Relaxed point defects in BaTe2F10 (C2/c)

Each is one defect in a periodic cell, named by the atoms that it adds and removes. Nearby atoms may have rearranged, and its site needn't be the most stable one. Unless it was free, the lattice is the bulk crystal's, which may come from another functional.

One Te vacancy (Ba6F60Te11), relaxed in r2SCAN+rVV10:
77
Lattice="-3.7161 0 9.2748 -8.556 -7.2239 -0.0447 20.828 0 -9.1853" pbc="T T T"
Te 14.849 -4.65 -8.54
Ba 11.158 -7.074 -7.041
F 14.717 -3.744 -6.782
F 16.262 -1.281 -6.796
F 8.882 -5.935 -6.16
Ba 12.047 -3.06 -6.068
F 12.083 -5.425 -5.628
F 9.616 -3.734 -5.36
Te 7.92 -4.562 -5.143
Te 16.384 -2.183 -5.079
F 13.736 -1.459 -4.89
F 7.749 -2.854 -4.141
F 16.042 -0.448 -4.117
Te 4.552 -7.022 -4.019
F 11.48 -0.764 -4.016
F 11.844 -3.36 -3.598
F 8.982 -5.173 -3.501
F 8.882 -0.323 -3.328
F 3.383 -5.743 -3.034
F 5.206 -3.45 -2.978
F 6.424 -5.856 -2.37
Ba 9.963 -2.674 -2.365
Ba 0.976 -5.013 -2.282
F 3.805 -1.785 -2.328
F 13.23 -0.781 -2.298
F 6.564 -1.244 -2.241
F -1.163 -6.262 -1.258
F 7.53 -3.668 -1.335
F 15.856 -1.346 -1.327
F -3.635 -6.749 -1.227
F 10.563 -5.158 -1.151
F 1.641 -2.7 -1.184
F 10.305 -0.281 -1.049
Te 6.223 -4.947 -0.656
Te 6.379 -0.452 -0.616
F -0.849 -3.648 -0.54
F 7.842 -5.96 -0.402
F 2.779 -0.459 -0.252
F 2.872 -5.214 -0.204
F 11.688 -2.904 -0.156
F 7.885 -1.336 -0.061
F 5.358 -1.835 0.038
F -3.047 -4.414 0.134
F 5.56 -6.62 0.208
F 9.493 -3.697 0.545
F 0.722 -6.087 0.621
F 0.671 -1.313 0.584
Te 2.379 -2.187 0.657
Te 2.45 -6.959 0.753
F -2.218 -6.886 0.997
F -1.982 -2.192 1.082
F 6.783 -4.407 1.182
F -7.224 -5.969 1.331
F 1.207 -3.539 1.438
F 9.86 -1.083 1.599
Ba -1.107 -4.563 2.179
F 2.459 -1.21 2.31
F -4.237 -6.048 2.408
F 2.439 -6.01 2.443
F 3.916 -3.601 2.472
F -3.277 -3.525 3.247
F -0.226 -2.157 3.335
F 5.743 -1.018 3.296
F -0.002 -6.49 3.493
Te -4.127 -7.056 4.074
F 1.039 -3.862 4.115
F -2.76 -1.268 4.053
F -2.537 -5.967 4.212
F 1.861 -1.343 4.766
F -4.742 -5.45 5.089
F -0.546 -0.705 5.071
Te 0.412 -2.377 5.168
F -1.142 -3.38 5.351
F -3.562 -2.69 5.873
F -6.057 -3.646 6.786
Ba -2.773 -0.196 6.987
Te -6.25 -2.714 8.448
